NaIn3As2Se2 (P-4m2)

This crystal was modelled from AgIn3As2S2 (P-4m2; itself a constructed crystal) by replacing Ag by Cu, then replacing S by Se, then replacing Cu by Na.

How was it computed?
Structure relaxed by PBEsol in the program VASP. Also run on that structure: the hybrid HSE06 (VASP). Relaxed separately: the machine-learned potential PET-MAD-S 1.6 and r2SCAN (VASP).

Computing times, on virtual CPUs of a shared Intel Xeon server
Method | k-points | One run
PBEsol (VASP) | 6×6×2 | 1.7 min on 1 CPU
r2SCAN (VASP) | 6×6×2 | 2.4 min on 4 CPUs
PBE0 (VASP) | 3×3×1 | 1.6 min on 2 CPUs
HSE06 (VASP) | 3×3×1 | 1.8 min on 2 CPUs
PET-MAD-S 1.6 | n/a | under 1 s on 1 CPU
One run is the wall time to compute the 8-atom cell from scratch, at fixed geometry with those k-points, plus any analysis of its bands, orbitals and charges, which differs between methods.

What does the calculation predict?
Property | Method and value
Band gap (eV) | PBEsol gives 0.21, HSE06 gives 1.11, r2SCAN gives 0.67
Formation energy (eV/atom) | PBEsol gives −0.466, PET-MAD-S 1.6 gives −0.676, r2SCAN gives −0.683
Volume per atom (Å³) | PBEsol gives 29.43, PET-MAD-S 1.6 gives 29.49, r2SCAN gives 29.64
Bulk modulus (GPa) | PBEsol gives 40, PET-MAD-S 1.6 gives 40
Harmonic-mean electron mass (m_e) | r2SCAN gives 0.086
Harmonic-mean hole mass (m_e) | r2SCAN gives 0.24

The PBEsol gap is so narrow that the bands may be crossed or inverted. PBE0 typically makes a semiconductor's gap 0.5 eV too wide. The hybrid PBE0 in the program VASP disagrees on the band gap, giving 1.76 eV.

What is known of its stability?
At 0 K, PBEsol finds no imaginary vibration at the zone centre.

Where are the atoms?
The crystal is tetragonal (P-4m2). Its primitive cell in fractional coordinates:
a, b, c = 4.266, 4.266, 12.937 Å; α, β, γ = 90°, 90°, 90°
Se 0 0.5 0.8542
Se 0.5 0 0.1458
As 0 0.5 0.3816
As 0.5 0 0.6184
Na 0 0 0
In 0 0 0.5
In 0.5 0.5 0.2636
In 0.5 0.5 0.7364

Na has 4 Se at 2.85 Å.